Relaxed point defects in Co3Pt5 (Cmmm)

Each is one defect in a periodic cell, named by the atoms that it adds and removes. Nearby atoms may have rearranged, and its site needn't be the most stable one. Unless it was free, the lattice is the bulk crystal's, which may come from another functional.

One interstitial H atom (Co12HPt20, net moment 32.6 μB), relaxed in r2SCAN with the lattice free:
33
Lattice="0 0 -7.6467 0 -7.7568 -7.6467 -7.602 0 11.47" pbc="T T T"
Co -0.015 -5.836 -13.365
Co -0.015 -5.732 -9.542
Co -0.015 -2.027 -9.542
Pt -1.919 -5.814 -7.626
Pt -0.015 -3.88 -7.611
Co -0.015 -0.001 -7.548
Co -3.819 -5.82 -5.719
Pt -2.022 -3.88 -5.719
Co -0.015 -1.924 -5.719
Co -0.015 -0.001 -3.89
Pt -5.713 -5.814 -3.803
Pt -1.919 -5.814 -3.811
Co -3.816 -3.88 -3.807
Pt -0.015 -3.88 -3.826
Pt -1.919 -1.945 -3.811
Co -3.813 -5.82 -1.895
Pt -5.611 -3.88 -1.895
Pt -2.018 -3.88 -1.895
Co -3.813 -1.94 -1.895
Pt -1.821 -0.001 -1.895
H -0.015 -0.001 -1.895
Pt -5.713 -5.814 0.012
Co -3.816 -3.88 0.016
Pt -5.713 -1.945 0.012
Pt -1.919 -1.945 0.02
Pt -3.816 -0.001 0.016
Pt -5.614 -3.88 1.928
Co -3.819 -1.94 1.928
Pt -5.811 -0.001 1.928
Pt -1.84 -0.001 1.928
Pt -5.713 -1.945 3.844
Pt -3.816 -0.001 3.84
Pt -5.792 -0.001 5.751

One interstitial S atom (Co24Pt40S, net moment 65.3 μB), relaxed in r2SCAN with the lattice free:
65
Lattice="-7.6808 0 -7.6449 7.6808 0 -7.6449 0 -7.7721 7.6449" pbc="T T T"
Pt -1.926 -1.923 -11.464
Pt 1.599 -1.895 -11.464
Co -3.847 -1.912 -9.568
Co -0.055 -1.926 -9.496
Co 3.834 -1.894 -9.335
Pt 1.91 -5.81 -7.652
Co -0.007 -7.761 -7.641
Pt -1.923 -5.81 -7.63
Co -3.847 -3.873 -7.601
Pt -0.007 -3.876 -7.641
Pt -1.915 -1.927 -7.643
Pt 1.902 -1.927 -7.639
Pt 5.766 -1.927 -7.639
Co -3.847 -1.894 -5.947
Pt 1.794 -7.734 -5.755
Co 0.042 -1.926 -5.786
Co 7.626 -1.926 -5.786
Pt -1.829 -7.759 -5.736
Co 0.012 -5.817 -5.722
Pt -5.704 -3.893 -5.73
Pt -1.989 -3.893 -5.73
Pt 2.047 -3.87 -5.744
Pt 5.621 -3.87 -5.744
Co 3.834 -1.912 -5.714
Pt -3.847 -7.743 -3.819
Co -0.022 -7.691 -3.819
Pt 3.834 -7.701 -3.819
Pt -1.857 -5.851 -3.819
Pt 1.952 -5.81 -3.819
Pt 5.716 -5.81 -3.819
Co -3.847 -4.333 -3.819
Pt 0.062 -3.93 -3.819
Pt 7.605 -3.93 -3.819
Co 3.834 -3.833 -3.819
S -3.847 -2.255 -3.819
Pt -1.612 -1.895 -3.819
Pt 1.913 -1.923 -3.819
Pt -1.829 -7.759 -1.901
Pt 1.794 -7.734 -1.882
Co -3.847 -5.824 -1.887
Co 0.012 -5.817 -1.915
Co 3.834 -5.816 -1.882
Co 7.656 -5.817 -1.915
Pt -5.704 -3.893 -1.907
Pt -1.989 -3.893 -1.907
Pt 2.047 -3.87 -1.893
Pt 5.621 -3.87 -1.893
Co 0.042 -1.926 -1.851
Co -0.007 -7.761 0.004
Pt -3.847 -7.729 -0.016
Pt 3.834 -7.729 0.024
Pt -1.923 -5.81 -0.008
Pt 1.91 -5.81 0.015
Co -3.847 -3.873 -0.037
Pt -0.007 -3.876 0.004
Pt 1.902 -1.927 0.002
Pt 1.816 -7.759 1.909
Pt -1.807 -7.734 1.889
Co -3.847 -5.815 1.889
Co -0.025 -5.817 1.923
Co 3.834 -5.824 1.895
Co 0.009 -7.691 3.826
Pt 1.843 -5.851 3.826
Pt 1.816 -7.759 5.744
Pt -1.807 -7.734 5.763

One interstitial C atom (CCo24Pt40, net moment 64.8 μB), relaxed in r2SCAN with the lattice free:
65
Lattice="-7.6931 0 -7.6185 7.6931 0 -7.6185 0 -7.6966 7.6185" pbc="T T T"
Pt -1.812 -0.01 -13.345
Pt 1.83 -0.01 -13.345
Pt -1.888 -1.914 -11.467
Co 0.009 -0.01 -11.419
Pt -1.857 -3.859 -9.535
Co -3.838 -1.889 -9.535
Co 0.03 -1.902 -9.535
Pt -1.828 -0.013 -9.535
Pt 1.846 -0.008 -9.535
Co 0.009 -0.01 -7.651
Pt -1.888 -5.803 -7.604
Co -3.838 -3.859 -7.598
Pt 0.03 -3.859 -7.616
Pt -5.787 -1.914 -7.604
Pt -1.888 -1.914 -7.604
Pt 1.939 -1.931 -7.624
Pt -3.838 -0.009 -7.631
Pt 3.856 -0.012 -7.631
Co 0.009 -5.802 -5.726
Pt -5.657 -3.859 -5.727
Pt -2.018 -3.859 -5.727
Pt 2.036 -3.859 -5.725
Pt 5.675 -3.859 -5.725
Co -3.838 -1.953 -5.73
Co 3.856 -1.953 -5.722
Co -7.684 -1.915 -5.726
Co 0.009 -1.915 -5.726
Pt -1.812 -0.01 -5.726
Pt 1.83 -0.01 -5.726
Co 3.856 -3.859 -3.854
Pt -1.921 -5.786 -3.828
Pt 1.906 -5.803 -3.848
Co -3.838 -3.859 -3.808
Pt -0.012 -3.859 -3.836
Pt -5.754 -1.931 -3.828
Pt -1.921 -1.931 -3.828
Pt 1.906 -1.914 -3.848
Pt -3.838 -0.012 -3.821
Co 0.009 -0.01 -3.8
Pt 3.856 -0.009 -3.821
Co -3.838 -5.771 -1.917
Co -0.012 -5.816 -1.917
Co 3.856 -5.828 -1.917
Pt -5.659 -3.859 -1.917
Pt -2.016 -3.859 -1.917
Pt 1.875 -3.859 -1.917
C 3.856 -3.859 -1.917
Co -3.838 -1.946 -1.917
Co -0.012 -1.902 -1.917
Pt -1.828 -0.008 -1.917
Pt 1.846 -0.013 -1.917
Pt -5.754 -5.786 -0.006
Pt -1.921 -5.786 -0.006
Pt 1.906 -5.803 0.015
Co -3.838 -3.859 -0.025
Pt -0.012 -3.859 0.002
Pt -1.921 -1.931 -0.006
Co 0.009 -0.01 -0.033
Co -3.838 -5.764 1.897
Co 0.009 -5.802 1.893
Co 3.856 -5.764 1.888
Pt -1.888 -5.803 3.771
Pt 1.939 -5.786 3.791
Pt 0.03 -3.859 3.783
Co 0.03 -5.816 5.702

One interstitial N atom (Co24NPt40, net moment 64.7 μB), relaxed in r2SCAN with the lattice free:
65
Lattice="-7.6257 0.0159 -7.6684 7.6305 0.0071 -7.6732 -7.6237 -7.7428 0.014" pbc="T T T"
Co -7.59 -5.793 -13.397
Pt -5.615 -3.852 -13.423
Pt -2 -3.856 -13.429
Pt -1.777 -0.016 -13.392
Pt 1.816 0.014 -13.428
Pt -9.519 -5.793 -11.492
Pt -5.732 -5.796 -11.512
Co -3.815 -3.844 -11.545
Pt -1.894 -1.896 -11.527
Co 0.016 0.016 -11.496
Co -3.9 -5.908 -9.7
Pt -1.878 -3.77 -9.69
Pt -9.423 -7.723 -9.578
Co -11.435 -5.806 -9.575
Co -7.62 -5.786 -9.575
Pt -5.645 -3.836 -9.603
Co -7.624 -1.918 -9.581
Co -3.819 -1.879 -9.607
Co 0.02 -1.912 -9.591
Pt 1.809 0.007 -9.591
N -3.033 -4.841 -8.574
Co -7.614 -7.722 -7.666
Pt -9.533 -5.795 -7.667
Pt -5.724 -5.804 -7.655
Pt -7.624 -3.863 -7.67
Pt 0.02 -3.858 -7.662
Pt -9.527 -1.926 -7.671
Pt -5.74 -1.905 -7.664
Pt -1.888 -1.909 -7.664
Pt 1.909 -1.926 -7.674
Co -7.608 -0.009 -7.674
Pt -3.809 0.013 -7.673
Pt 3.816 -0.021 -7.654
Co -3.913 -3.7 -7.568
Pt -1.783 -5.917 -7.542
Co -7.621 -5.794 -5.759
Co -7.62 -1.931 -5.758
Co -3.812 -1.932 -5.751
Co 0.008 -1.931 -5.757
Co 3.822 -1.929 -5.759
Pt -1.796 0.004 -5.76
Pt 1.807 0.003 -5.755
Co -11.438 -5.797 -5.75
Co -3.825 -5.809 -5.709
Pt -5.642 -3.86 -5.729
Pt -1.995 -3.861 -5.73
Pt -9.514 -5.813 -3.85
Pt -7.607 -3.855 -3.851
Pt -3.812 -0.004 -3.86
Pt -3.806 -7.734 -3.831
Pt -5.721 -5.807 -3.827
Co -3.812 -3.858 -3.83
Pt 0.004 -3.871 -3.838
Pt -5.711 -1.926 -3.835
Pt -1.906 -1.931 -3.843
Pt 1.909 -1.927 -3.846
Co 0.009 0 -3.838
Co -7.597 -5.827 -1.928
Pt -5.613 -3.869 -1.915
Pt -2.009 -3.871 -1.919
Co -3.809 -1.933 -1.918
Pt -1.803 -0.017 -1.931
Pt 1.818 0 -1.928
Pt -5.717 -5.812 0.005
Co -3.812 -3.875 -0.002

One interstitial Zn atom (Co24Pt40Zn, net moment 66.6 μB), relaxed in r2SCAN with the lattice free:
65
Lattice="-7.7047 0.0021 -7.6149 7.7047 0.0021 -7.6149 0 -7.7671 -7.6127" pbc="T T T"
Pt -1.836 -7.736 -20.914
Pt 1.803 -7.707 -20.92
Co -0.013 -7.71 -18.997
Pt -1.69 -5.849 -18.985
Pt -1.836 -7.745 -17.074
Pt 1.802 -7.691 -17.075
Co 0.012 -5.785 -17.073
Co 3.84 -5.775 -17.082
Co 0.014 -1.893 -17.066
Co -3.865 -5.83 -16.907
Pt -3.865 -7.725 -15.188
Co -0.011 -7.717 -15.192
Pt 3.84 -7.71 -15.165
Co 7.69 -7.717 -15.192
Pt -1.921 -5.777 -15.208
Pt 1.9 -5.763 -15.181
Co -3.865 -3.901 -15.158
Pt -0.019 -3.84 -15.193
Co 3.84 -3.843 -15.175
Pt -1.914 -1.908 -15.179
Pt 1.893 -1.907 -15.175
Co 3.84 -5.824 -13.454
Pt -1.828 -7.709 -13.305
Pt 1.81 -7.738 -13.299
Co -7.684 -5.782 -13.3
Co -3.865 -5.79 -13.288
Co -0.046 -5.782 -13.3
Pt -5.668 -3.84 -13.289
Pt -2.062 -3.84 -13.289
Co -0.046 -1.888 -13.314
Pt 2.053 -3.843 -13.226
Pt 5.626 -3.843 -13.226
Co 3.84 -2.783 -11.46
Co -0.012 -7.712 -11.382
Pt 3.84 -7.63 -11.371
Pt 1.665 -5.851 -11.37
Pt -5.736 -5.799 -11.373
Pt -1.994 -5.799 -11.373
Co 3.84 -4.868 -11.368
Pt -7.642 -3.843 -11.379
Co -3.865 -3.839 -11.374
Pt -0.089 -3.843 -11.379
Pt -5.748 -1.883 -11.389
Pt -1.982 -1.883 -11.389
Pt 1.648 -1.826 -11.388
Pt 3.84 -0.053 -11.411
Pt -1.827 -7.693 -9.46
Pt 1.81 -7.747 -9.459
Co -0.037 -5.787 -9.458
Pt -5.668 -3.838 -9.47
Pt -2.062 -3.838 -9.47
Pt 2.074 -3.832 -9.532
Pt 5.605 -3.832 -9.532
Co -3.865 -1.896 -9.481
Co -0.039 -1.895 -9.451
Zn 3.84 -1.792 -9.302
Pt -1.926 -5.765 -7.567
Pt 1.896 -5.779 -7.593
Pt -0.007 -3.842 -7.579
Pt -1.919 -1.909 -7.56
Pt 1.888 -1.91 -7.564
Co -3.865 -1.865 -5.902
Co 0.02 -1.89 -5.699
Co 3.84 -1.899 -5.668
Pt -1.674 -1.828 -3.773
